Relaxed point defects in Dy5Si2BO13 (P21/m)

Each is one defect in a periodic cell, named by the atoms that it adds and removes. Nearby atoms may have rearranged, and its site needn't be the most stable one. Unless it was free, the lattice is the bulk crystal's, which may come from another functional.

One O vacancy (B6Dy30O77Si12, charge +2), loosely relaxed in r2SCAN:
125
Lattice="-9.1554 -6.7213 -0.0571 4.5052 -6.7213 -7.9761 4.6501 -6.7213 8.0333" pbc="T T T"
Dy 2.243 -8.38 -7.931
O -2.406 -13.023 -6.079
O -2.412 -10.486 -6.077
O 1.555 -8.364 -5.485
O 3.82 -9.68 -5.434
O 3.886 -7.08 -5.351
Dy -0.029 -9.964 -5.308
Si -2.568 -11.754 -5.056
O 1.51 -11.776 -4.789
Si 3.055 -8.378 -4.847
O 1.549 -5.042 -4.777
O -1.151 -11.755 -4.253
O -3.826 -11.748 -4.069
O -0.765 -15.194 -4.048
O -0.737 -8.299 -3.982
O -3.422 -8.381 -3.809
O 5.708 -8.433 -3.788
Si 1.486 -11.771 -3.159
O 3.025 -8.412 -3.227
Si 1.562 -5.033 -3.16
Si -2.028 -15.162 -3.052
Si -2.016 -8.328 -2.999
O 0.645 -13.088 -2.72
O 0.656 -10.436 -2.747
O 0.744 -6.31 -2.582
O 0.732 -3.744 -2.627
Dy -4.565 -13.444 -2.523
O 2.943 -11.774 -2.453
Dy -4.56 -10.077 -2.507
Dy -4.658 -6.726 -2.507
O 3.042 -5.028 -2.506
Dy 4.552 -13.448 -2.393
Dy 4.546 -10.087 -2.41
O -2.07 -13.851 -2.083
O -2.089 -16.427 -2.033
O -2.045 -9.635 -2.021
O -2.115 -7.04 -1.99
Dy -8.013 -8.394 -1.891
Dy -1.065 -5.026 -1.907
Dy 1.128 -15.125 -1.797
Dy -1.213 -11.759 -1.811
Dy 7.947 -11.785 -1.751
Dy 1.15 -8.403 -1.813
O -3.673 -11.764 -1.265
O 5.452 -11.768 -1.18
O -4.312 -8.4 -1.017
O 4.848 -8.392 -0.962
O -4.186 -5.038 -0.954
O 4.84 -15.13 -0.93
O -6.372 -7.182 -0.756
O 2.782 -16.334 -0.675
O 2.786 -13.917 -0.65
O -6.373 -9.603 -0.725
O 2.796 -9.619 -0.709
O 2.789 -7.193 -0.709
B -5.606 -8.395 -0.281
B 3.55 -15.134 -0.193
B 3.544 -8.393 -0.238
Dy 2.215 -5.053 -0.054
O 0.058 -18.499 -0.002
Dy -2.252 -15.125 0.022
O -0.044 -15.099 0.017
O 0.033 -11.753 -0.044
Dy 2.243 -11.759 0.004
O -0.061 -8.426 -0.003
O -0.052 -5.032 0.019
O -0.056 -1.672 -0.024
Dy -2.275 -8.421 0.058
B -3.554 -11.78 0.186
B -3.422 -5.039 0.18
B 5.625 -11.751 0.266
O -2.796 -12.976 0.672
O 6.369 -12.968 0.746
O -2.825 -10.55 0.677
O 6.375 -10.548 0.745
O -3.006 -6.227 0.777
O -3.011 -3.857 0.786
O -4.871 -11.8 0.882
O 4.318 -11.74 0.979
O -5.404 -8.378 1.167
O 3.723 -8.405 1.207
O 3.751 -15.134 1.258
Dy -7.941 -8.402 1.687
Dy -1.127 -18.46 1.825
Dy 1.222 -15.103 1.79
Dy -1.166 -11.772 1.778
Dy 1.178 -8.421 1.803
Dy -1.099 -5.055 1.899
O 2.033 -6.328 2.012
O 2.066 -3.768 2.018
O 2.073 -13.036 2.082
O 2.049 -10.485 2.074
Dy 4.623 -13.406 2.44
Dy -4.594 -10.119 2.359
O -2.951 -15.106 2.474
Dy 4.622 -10.062 2.467
O -2.981 -8.451 2.495
Dy 4.571 -6.74 2.478
O -0.628 -16.388 2.608
O -0.71 -7.16 2.559
Dy -4.547 -6.832 2.632
O -0.655 -13.77 2.69
O -0.674 -9.769 2.708
Si 1.981 -5.051 3.03
Si -1.467 -15.102 3.141
Si 2.058 -11.756 3.096
O -3.063 -11.748 3.167
Si -1.495 -8.446 3.158
O 3.551 -11.752 3.759
O 3.408 -5.059 3.811
O 3.855 -8.44 3.982
O 0.688 -5.051 3.993
O 1.172 -8.394 4.246
O 0.951 -11.76 4.26
O -1.489 -15.139 4.767
Si -3.047 -11.76 4.786
O -1.516 -8.378 4.78
Si 2.614 -8.439 5.003
O -3.842 -13.065 5.328
O -1.548 -11.762 5.405
O -3.835 -10.487 5.407
Dy -0.005 -10.069 5.534
O 2.531 -9.742 6.01
O 2.582 -7.16 6.02
Dy -2.328 -11.751 7.825

One O vacancy (B6Dy30O77Si12, charge +1, atomic moments summing to 0.6 μB), relaxed in r2SCAN:
125
Lattice="-9.1554 -6.7213 -0.0571 4.5052 -6.7213 -7.9761 4.6501 -6.7213 8.0333" pbc="T T T"
Dy 2.252 -8.392 -7.938
O -2.496 -13.036 -6.02
O -2.497 -10.476 -6.016
O 1.546 -8.388 -5.503
Dy -0.042 -10.05 -5.441
O 3.824 -9.693 -5.405
O 3.861 -7.095 -5.359
Si -2.6 -11.757 -5.005
O 1.523 -11.779 -4.768
Si 3.035 -8.393 -4.845
O 1.56 -5.04 -4.782
O -1.18 -11.757 -4.211
O -0.783 -15.14 -4.073
O -3.863 -11.753 -4.02
O -0.761 -8.343 -4.025
O -3.444 -8.393 -3.808
O 5.695 -8.426 -3.769
O 3.009 -8.411 -3.223
Si 1.549 -5.037 -3.164
Si -2.025 -15.139 -3.057
Si 1.491 -11.769 -3.141
Si -2.021 -8.351 -3.025
O 0.658 -13.07 -2.651
O 0.665 -10.45 -2.688
O 0.723 -6.323 -2.615
O 0.717 -3.746 -2.632
Dy -4.577 -13.449 -2.506
O 2.96 -11.767 -2.451
Dy -4.577 -10.077 -2.494
Dy -4.649 -6.729 -2.505
O 3.019 -5.037 -2.485
Dy 4.554 -13.444 -2.41
Dy 4.554 -10.084 -2.419
O -2.08 -13.842 -2.067
O -2.065 -16.413 -2.041
O -2.054 -9.642 -2.024
O -2.108 -7.052 -2.022
Dy -8.017 -8.39 -1.882
Dy -1.083 -5.034 -1.877
Dy 1.126 -15.127 -1.804
Dy -1.203 -11.755 -1.8
Dy 1.146 -8.409 -1.813
Dy 7.979 -11.778 -1.741
O -3.7 -11.761 -1.244
O 5.456 -11.768 -1.18
O -4.308 -8.396 -1.014
O 4.852 -8.401 -0.953
O -4.164 -5.037 -0.989
O 4.847 -15.125 -0.94
O -6.368 -7.188 -0.758
O 2.79 -16.331 -0.686
O 2.795 -13.91 -0.671
O -6.362 -9.612 -0.746
O 2.798 -9.618 -0.699
O 2.797 -7.192 -0.705
B -5.607 -8.402 -0.286
B 3.55 -15.125 -0.209
B 3.548 -8.397 -0.23
O 0.115 -18.492 -0.015
Dy -2.246 -15.119 0.02
O -0.043 -15.09 0.013
Dy 2.246 -11.762 -0.006
O 0.041 -11.748 -0.015
Dy -2.266 -8.414 0.043
O -0.056 -8.417 -0.003
O -0.01 -5.042 0.006
Dy 2.234 -5.048 -0.042
O -0.052 -1.692 -0.018
B -3.555 -11.77 0.205
B -3.516 -5.039 0.242
B 5.632 -11.759 0.266
O -2.797 -12.973 0.679
O 6.386 -12.972 0.738
O 6.386 -10.552 0.737
O -2.817 -10.544 0.681
O -2.938 -6.237 0.741
O -2.932 -3.848 0.747
O -4.865 -11.781 0.915
O 4.326 -11.757 0.984
O 3.743 -15.131 1.236
O -5.419 -8.387 1.156
O 3.728 -8.403 1.215
Dy -7.952 -8.401 1.709
Dy -1.102 -18.47 1.799
Dy 1.211 -15.11 1.796
Dy -1.166 -11.765 1.787
Dy 1.181 -8.413 1.797
Dy -1.12 -5.051 1.856
O 2.047 -6.328 2.025
O 2.063 -3.764 2.027
O 2.072 -13.038 2.075
O 2.059 -10.484 2.071
Dy -4.585 -10.095 2.404
O -2.961 -15.108 2.473
Dy 4.623 -13.431 2.463
Dy 4.624 -10.078 2.467
O -2.979 -8.427 2.475
Dy -4.558 -6.749 2.507
Dy 4.578 -6.724 2.495
O -0.648 -16.392 2.598
O -0.695 -7.141 2.573
O -0.664 -13.779 2.684
O -0.676 -9.746 2.691
Si 1.989 -5.047 3.037
Si -1.477 -15.107 3.141
Si 2.057 -11.759 3.088
O -3.044 -11.749 3.166
Si -1.5 -8.425 3.15
O 3.54 -11.757 3.769
O 3.417 -5.052 3.816
O 3.857 -8.445 3.973
O 0.712 -5.049 4.016
O 0.921 -11.759 4.224
O 1.176 -8.39 4.237
O -1.502 -15.14 4.765
Si -3.044 -11.758 4.789
O -1.52 -8.377 4.774
Si 2.617 -8.438 4.995
O -3.848 -13.074 5.29
O -3.849 -10.465 5.339
O -1.552 -11.76 5.415
Dy 0.002 -10.067 5.533
O 2.534 -9.742 5.996
O 2.6 -7.16 6.013
Dy -2.209 -11.757 7.92

One Dy vacancy (B6Dy29O78Si12, charge -3), loosely relaxed in r2SCAN:
125
Lattice="-9.1554 -6.7213 -0.0571 4.5052 -6.7213 -7.9761 4.6501 -6.7213 8.0333" pbc="T T T"
Dy 2.272 -8.38 -7.907
O -2.498 -10.468 -6.088
O -2.601 -13.044 -6.047
Dy -0.089 -10.077 -5.597
O 1.509 -8.433 -5.555
O 3.82 -9.72 -5.501
O 3.793 -7.186 -5.484
Si -2.695 -11.742 -5.061
Si 3.005 -8.456 -4.869
O 1.494 -11.687 -4.801
O 1.569 -5.095 -4.716
O -4.054 -11.595 -4.254
O -1.291 -11.763 -4.225
O -0.737 -15.171 -4.067
O -0.819 -8.403 -4.131
O -3.381 -15.246 -3.906
O -3.473 -8.498 -3.833
O 2.874 -8.626 -3.283
Si 1.506 -11.719 -3.171
Si -2.016 -15.138 -3.062
Si -2.035 -8.424 -3.08
Si 1.49 -5.078 -3.088
O 0.71 -13.069 -2.76
O 0.602 -3.755 -2.718
O 0.641 -10.484 -2.597
O 0.623 -6.372 -2.622
O 2.98 -11.718 -2.5
Dy -4.581 -10.32 -2.467
Dy -4.614 -6.784 -2.548
Dy 4.573 -13.366 -2.425
Dy 4.556 -9.892 -2.363
O 2.876 -5.014 -2.293
O -2.14 -7.102 -2.12
O -2.1 -16.421 -2.02
O -1.828 -13.934 -1.997
O -1.991 -9.658 -2.036
Dy 1.14 -1.715 -1.853
Dy 1.104 -15.072 -1.841
Dy -1.208 -11.804 -1.81
Dy 1.158 -8.419 -1.79
Dy -1.227 -5.046 -1.832
Dy 7.951 -11.741 -1.698
O -3.493 -11.668 -1.185
O -3.759 -5.06 -1.245
O 5.402 -11.729 -1.112
O -4.324 -8.48 -1.064
O 4.871 -15.096 -0.974
O 2.827 -16.319 -0.75
O 4.797 -8.393 -0.77
O -6.319 -7.181 -0.813
O 2.812 -13.886 -0.732
O -6.429 -9.586 -0.682
O 2.787 -9.669 -0.642
O 2.52 -7.343 -0.362
B 3.562 -15.103 -0.269
B -5.607 -8.409 -0.31
B 3.514 -8.436 -0.112
O -0.049 -1.677 -0.073
O 0.048 -18.473 0.025
Dy -2.27 -15.093 -0.012
O 0.013 -15.08 0.002
O 0.044 -11.805 0.004
Dy 2.253 -11.758 -0.024
O -0.125 -8.463 0.002
Dy -2.295 -8.421 0.007
O 0.036 -5.052 -0.038
Dy 2.277 -5.109 -0.027
B -3.473 -11.751 0.224
B -3.569 -5.06 0.192
B 5.602 -11.735 0.324
O -2.822 -3.841 0.646
O -2.8 -6.26 0.666
O -2.742 -12.953 0.752
O 6.337 -12.968 0.777
O 6.363 -10.55 0.812
O -2.786 -10.512 0.815
O -4.821 -11.773 0.896
O -4.857 -5.073 0.934
O 4.299 -11.738 1.065
O -5.366 -8.357 1.137
O 3.732 -15.098 1.174
O 3.687 -8.484 1.365
Dy 1.241 -8.362 1.704
Dy 1.203 -15.132 1.79
Dy -1.105 -11.73 1.841
Dy -1.158 -5.039 1.768
Dy 1.17 -1.694 1.786
Dy -1.095 -18.502 1.884
O 1.99 -10.5 2.026
O 2.109 -3.76 2.029
O 2.072 -13.064 2.052
O 2.11 -6.308 2.129
O -0.702 -16.323 2.428
Dy -4.543 -10.069 2.389
O -2.981 -15.067 2.5
Dy 4.624 -13.45 2.487
O -2.948 -8.364 2.492
Dy -4.568 -6.719 2.483
Dy 4.582 -6.714 2.468
Dy 4.662 -10.085 2.583
O -0.645 -7.077 2.595
O -0.657 -9.697 2.705
O -0.668 -13.751 2.773
Si 2.015 -11.767 3.037
Si -1.484 -15.106 3.13
Si -1.459 -8.366 3.146
Si 2.042 -4.994 3.093
O -3.016 -11.75 3.23
O 3.457 -11.759 3.79
O -5.659 -11.715 3.776
O 0.806 -11.767 4.087
O 3.936 -8.358 4.059
O 0.811 -4.981 4.112
O 1.226 -8.356 4.199
O -1.507 -15.244 4.745
Si -3.02 -11.751 4.847
O -1.489 -8.337 4.768
Si 2.637 -8.368 5.001
O -3.815 -13.044 5.407
O -3.813 -10.46 5.417
O -1.517 -11.756 5.464
Dy 0.059 -10.062 5.509
O 2.551 -9.678 5.975
O 2.567 -7.087 6.012
Dy -2.245 -11.764 7.891

One Dy vacancy (B6Dy29O78Si12, charge -2, atomic moments summing to 0.8 μB), loosely relaxed in r2SCAN:
125
Lattice="-9.1554 -6.7213 -0.0571 4.5052 -6.7213 -7.9761 4.6501 -6.7213 8.0333" pbc="T T T"
Dy 2.279 -8.386 -7.917
O -2.502 -10.462 -6.08
O -2.609 -13.026 -6.036
Dy -0.081 -10.078 -5.612
O 1.511 -8.431 -5.562
O 3.825 -9.707 -5.511
O 3.791 -7.179 -5.486
Si -2.677 -11.73 -5.041
Si 3.006 -8.452 -4.871
O 1.511 -11.685 -4.798
O 1.585 -5.062 -4.714
O -1.25 -11.76 -4.242
O -4.003 -11.582 -4.18
O -0.812 -8.425 -4.116
O -0.742 -15.144 -4.048
O -3.386 -15.234 -3.911
O -3.476 -8.465 -3.842
O -6.142 -8.58 -3.271
O 2.881 -8.627 -3.286
Si 1.529 -11.716 -3.172
Si -2.034 -15.106 -3.052
Si -2.041 -8.441 -3.082
Si 1.519 -5.072 -3.084
O 0.722 -13.06 -2.75
O 0.618 -3.771 -2.668
O 0.658 -10.487 -2.584
Dy -4.625 -6.771 -2.558
O 0.646 -6.374 -2.646
O 2.992 -11.715 -2.486
Dy -4.622 -10.226 -2.507
Dy 4.566 -13.377 -2.435
Dy 4.555 -9.877 -2.353
O 2.912 -5.014 -2.288
O -2.061 -9.709 -2.065
O -2.107 -7.132 -2.099
O -2.1 -16.393 -2.012
O -1.864 -13.889 -1.992
Dy 1.133 -1.712 -1.858
Dy 1.109 -15.083 -1.832
Dy -1.128 -11.798 -1.829
Dy 1.187 -8.405 -1.803
Dy -1.212 -5.044 -1.828
Dy 7.938 -11.738 -1.714
O -3.761 -5.075 -1.254
O -3.463 -11.653 -1.082
O 5.416 -11.738 -1.126
O -4.325 -8.455 -1.055
O 4.868 -15.091 -0.968
O 4.802 -8.346 -0.783
O -6.335 -7.173 -0.826
O 2.824 -16.315 -0.736
O 2.811 -13.884 -0.74
O -6.414 -9.587 -0.687
O 2.814 -9.655 -0.636
O 2.518 -7.328 -0.356
B 3.562 -15.093 -0.263
B -5.616 -8.397 -0.311
B 3.522 -8.403 -0.106
O -0.048 -1.675 -0.082
O 0.048 -18.504 -0.004
Dy -2.285 -15.119 -0.001
O -0.003 -15.062 0.009
O 0.056 -11.814 0.013
Dy 2.28 -11.75 -0.028
O -0.123 -8.479 -0.033
Dy -2.285 -8.377 -0.012
O 0.044 -5.077 -0.032
Dy 2.263 -5.1 -0.019
B -3.566 -5.061 0.185
B 5.61 -11.748 0.31
B -3.506 -11.859 0.354
O -2.82 -3.843 0.638
O -2.785 -10.567 0.68
O -2.796 -6.258 0.663
O -2.762 -13.001 0.827
O 6.358 -12.966 0.77
O 6.362 -10.552 0.798
O -4.854 -5.075 0.926
O -4.828 -11.815 0.952
O 4.309 -11.763 1.056
O -5.39 -8.345 1.139
O 3.733 -15.082 1.182
O 3.713 -8.445 1.37
Dy -7.988 -8.397 1.722
Dy 1.239 -8.356 1.693
Dy 1.218 -15.127 1.781
Dy -1.151 -5.035 1.773
Dy -1.093 -18.507 1.862
Dy -1.054 -11.773 1.862
O 2.025 -10.488 2.028
O 2.112 -3.752 2.032
O 2.054 -13.05 2.051
O 2.089 -6.305 2.142
O -0.686 -16.33 2.433
Dy -4.628 -10.051 2.425
O -2.962 -8.416 2.441
O -2.987 -15.098 2.542
Dy 4.635 -13.447 2.511
Dy -4.558 -6.71 2.469
Dy 4.641 -10.093 2.557
O -0.66 -9.709 2.629
O -0.673 -7.098 2.575
Dy 4.581 -6.729 2.593
O -0.691 -13.756 2.825
Si 2.02 -11.756 3.04
Si -1.486 -15.132 3.148
Si -1.474 -8.4 3.115
Si 2.011 -4.991 3.094
O -3.007 -11.631 3.185
O 3.458 -11.763 3.799
O -5.698 -11.693 3.797
O 0.788 -11.75 4.066
O 3.91 -8.411 4.057
O 0.767 -4.974 4.095
O 1.201 -8.375 4.202
O -1.512 -8.378 4.738
Si -3.02 -11.724 4.808
Si 2.614 -8.393 5.001
O -3.811 -13.077 5.23
O -3.834 -10.473 5.431
O -1.53 -11.75 5.454
Dy 0.058 -10.058 5.524
O 2.533 -9.69 5.988
O 2.569 -7.095 5.992
Dy -2.249 -11.756 7.901

One Si vacancy (B6Dy30O78Si11, charge -4), relaxed in r2SCAN:
125
Lattice="-9.1554 -6.7213 -0.0571 4.5052 -6.7213 -7.9761 4.6501 -6.7213 8.0333" pbc="T T T"
Dy 2.283 -8.428 -7.919
O -2.728 -13.018 -6.046
O -2.737 -10.49 -6.042
O 1.554 -8.351 -5.475
O 3.826 -9.665 -5.334
O 3.841 -7.075 -5.346
Dy 0.175 -13.375 -5.224
Dy 0.166 -10.155 -5.212
Si -2.71 -11.757 -5.03
O 1.563 -11.771 -4.901
Si 3.033 -8.361 -4.803
O 1.512 -5.011 -4.771
O -1.273 -11.765 -4.302
O -1.008 -15.172 -4.23
O -0.943 -8.297 -4.182
O -3.937 -11.753 -3.987
O -3.542 -8.357 -3.81
O 5.608 -8.438 -3.706
O 2.987 -8.338 -3.184
Si -2.083 -15.083 -3.051
Si -2.082 -8.412 -3.073
Si 1.449 -5.038 -3.148
O 0.49 -13.413 -2.864
O 0.498 -10.148 -2.88
O 0.638 -6.344 -2.64
O 0.651 -3.747 -2.576
Dy -4.613 -10.086 -2.488
Dy -4.622 -6.711 -2.494
O 2.932 -5.04 -2.498
Dy -4.598 -13.439 -2.441
Dy 4.442 -13.399 -2.401
Dy 4.415 -10.133 -2.406
O -2.194 -13.76 -2.093
Dy -0.691 -11.766 -2.107
O 3.118 -11.776 -2.123
O -2.179 -9.73 -2.119
O -1.965 -16.319 -1.995
O -2.087 -7.144 -2.038
Dy -8.037 -8.385 -1.863
Dy 1.15 -15.116 -1.811
Dy 7.972 -11.745 -1.758
Dy 1.106 -8.422 -1.83
Dy -1.201 -5.077 -1.683
O 5.645 -11.757 -1.192
O -3.817 -5.076 -1.178
O -3.989 -11.734 -1.143
O -4.322 -8.387 -1.026
O 4.891 -15.085 -0.926
O 4.829 -8.454 -0.918
O -6.372 -9.593 -0.773
O -6.36 -7.172 -0.781
O 2.917 -16.418 -0.697
O 2.85 -7.13 -0.665
O 2.765 -14.012 -0.631
O 2.707 -9.529 -0.61
B -5.609 -8.382 -0.279
B 3.589 -15.187 -0.182
B 3.535 -8.363 -0.192
O 0.077 -18.464 -0.056
O 0.103 -11.758 -0.052
Dy 2.294 -11.772 -0.114
Dy -2.24 -15.085 -0.003
O -0.035 -15.088 0.036
Dy -2.287 -8.41 0.01
O -0.09 -8.42 0.007
O 0.091 -5.084 0.026
Dy -6.803 -5.046 -0.034
Dy 2.278 -5.022 -0.047
O -0.006 -1.703 0.038
B -3.636 -11.748 0.243
B 5.7 -11.757 0.255
B -3.538 -5.064 0.272
O -2.716 -6.275 0.624
O -2.7 -3.854 0.598
O -2.875 -12.973 0.683
O -2.867 -10.541 0.689
O 6.422 -12.963 0.774
O 6.404 -10.529 0.774
O 4.355 -11.759 0.918
O -4.897 -11.756 1.054
O -5.43 -8.391 1.142
O -4.786 -5.055 1.06
O 3.762 -15.182 1.244
O 3.734 -8.368 1.254
Dy -1.18 -11.761 1.679
Dy -1.071 -18.462 1.801
Dy 1.236 -15.099 1.804
Dy -7.926 -8.403 1.801
Dy 1.199 -8.421 1.766
Dy -1.172 -5.057 1.927
O 2.098 -13.027 2.049
O 2.036 -3.783 2.041
O 2.126 -10.456 2.077
O 2.064 -6.355 2.073
Dy 4.58 -13.462 2.442
Dy 4.611 -10.093 2.448
Dy -4.597 -10.043 2.448
O -2.978 -15.106 2.458
O -2.938 -8.471 2.52
Dy 4.592 -6.713 2.544
O -0.683 -16.386 2.616
O -0.702 -13.775 2.608
O -0.639 -9.765 2.605
O -0.644 -7.171 2.635
Si -1.497 -15.091 3.127
Si 2.059 -11.75 3.064
Si 1.979 -5.058 3.052
O -2.986 -11.754 3.168
Si -1.446 -8.471 3.158
O 3.511 -11.759 3.794
O 3.404 -5.041 3.84
O 3.909 -8.449 3.989
O 0.712 -5.05 4.04
O 0.852 -11.762 4.117
O 1.232 -8.401 4.222
O -1.549 -15.099 4.748
Si -3 -11.741 4.789
O -1.456 -8.486 4.78
Si 2.654 -8.431 4.997
O -3.819 -13.057 5.267
O -3.833 -10.433 5.254
O -1.528 -11.746 5.457
Dy 0.098 -10.078 5.594
O 2.566 -9.734 5.984
O 2.719 -7.182 6.035

One Si vacancy (B6Dy30O78Si11, charge -3, atomic moments summing to 0.9 μB), loosely relaxed in r2SCAN:
125
Lattice="-9.1554 -6.7213 -0.0571 4.5052 -6.7213 -7.9761 4.6501 -6.7213 8.0333" pbc="T T T"
Dy 2.294 -8.413 -7.911
O -2.74 -13.013 -6.054
O -2.697 -10.47 -6.031
O 1.537 -8.352 -5.495
O 3.827 -7.085 -5.353
Dy 0.05 -10.106 -5.325
O 3.816 -9.672 -5.334
Dy 0.118 -13.405 -5.237
Si -2.721 -11.752 -5.036
O 1.512 -11.673 -4.817
Si 3.011 -8.37 -4.814
O 1.512 -5.002 -4.763
O -1.047 -15.18 -4.264
O -1.287 -11.775 -4.303
O -0.862 -8.284 -4.11
O -3.954 -11.746 -4.002
O -3.495 -8.381 -3.793
O 5.586 -8.444 -3.7
O 2.966 -8.34 -3.195
Si -2.098 -15.097 -3.062
Si 1.461 -5.03 -3.14
O 0.601 -10.26 -3.026
Si -2.045 -8.398 -3.042
O 0.484 -13.444 -2.904
O 0.656 -6.336 -2.616
O 0.659 -3.747 -2.556
Dy -4.606 -10.087 -2.483
Dy -4.603 -6.716 -2.481
O 2.943 -5.031 -2.491
Dy 4.455 -13.404 -2.392
Dy 4.4 -10.139 -2.408
Dy 4.545 -6.72 -2.399
O -2.19 -13.762 -2.116
Dy -0.728 -11.853 -2.117
O 3.11 -11.794 -2.138
O -2.049 -9.72 -2.088
O -1.959 -16.32 -2
O -2.086 -7.128 -2.009
Dy -8.016 -8.381 -1.856
Dy 1.105 -8.431 -1.86
Dy 1.159 -15.129 -1.817
Dy 7.977 -11.745 -1.76
Dy -1.19 -5.061 -1.724
O -3.949 -11.738 -1.165
O 5.639 -11.748 -1.195
O -3.773 -5.09 -1.141
O -4.289 -8.398 -1.017
O 4.89 -15.086 -0.898
O 4.817 -8.442 -0.929
O -6.347 -9.597 -0.767
O -6.33 -7.174 -0.784
O 2.913 -16.419 -0.682
O 2.808 -7.146 -0.688
O 2.761 -14.011 -0.633
O 2.702 -9.542 -0.64
B -5.586 -8.386 -0.274
B 3.579 -15.18 -0.175
B 3.518 -8.368 -0.209
Dy 2.292 -11.78 -0.121
O 0.097 -11.749 -0.086
O 0.07 -18.444 -0.047
Dy -2.246 -15.095 -0.008
O -0.045 -15.063 0.018
Dy -2.269 -8.415 0.047
O -0.069 -8.408 -0.018
Dy -6.829 -5.054 -0.049
O 0.051 -5.069 0.048
Dy 2.261 -5.024 -0.049
O 0.006 -1.702 0.038
B -3.625 -11.753 0.228
B 5.695 -11.749 0.252
B -3.551 -5.063 0.313
O -2.864 -12.974 0.672
O -2.866 -10.541 0.691
O -2.742 -3.845 0.678
O 6.416 -12.956 0.774
O 6.395 -10.523 0.775
O -2.757 -6.268 0.764
O 4.349 -11.754 0.915
O -4.897 -11.766 1.026
O -5.412 -8.384 1.148
O -4.817 -5.057 1.067
O 3.716 -8.369 1.237
O 3.736 -15.162 1.259
Dy -1.176 -11.762 1.668
Dy -1.083 -18.462 1.806
Dy 1.214 -15.09 1.79
Dy -7.932 -8.405 1.81
Dy 1.193 -8.422 1.765
Dy -1.14 -5.042 1.917
O 2.031 -3.789 2.032
O 2.095 -13.028 2.063
O 2.116 -10.457 2.072
O 2.052 -6.353 2.058
Dy 4.589 -13.437 2.442
Dy -4.593 -10.063 2.443
Dy 4.608 -10.084 2.439
O -2.974 -15.099 2.459
O -2.954 -8.477 2.549
Dy 4.592 -6.717 2.529
O -0.675 -16.375 2.599
O -0.687 -13.769 2.619
O -0.649 -9.753 2.573
O -0.668 -7.162 2.635
Si 1.978 -5.063 3.047
Si -1.491 -15.086 3.126
Si 2.059 -11.744 3.069
O -2.977 -11.775 3.167
Si -1.453 -8.473 3.166
O 3.517 -11.748 3.794
O 3.405 -5.052 3.831
O 3.906 -8.446 3.987
O 0.706 -5.053 4.029
O 0.871 -11.753 4.146
O 1.229 -8.404 4.229
O -1.529 -15.106 4.749
Si -2.986 -11.746 4.788
O -1.441 -8.5 4.787
Si 2.655 -8.426 5
O -3.826 -10.434 5.237
O -3.807 -13.05 5.295
O -1.515 -11.745 5.467
Dy 0.108 -10.08 5.622
O 2.567 -9.724 6
O 2.711 -7.175 6.037
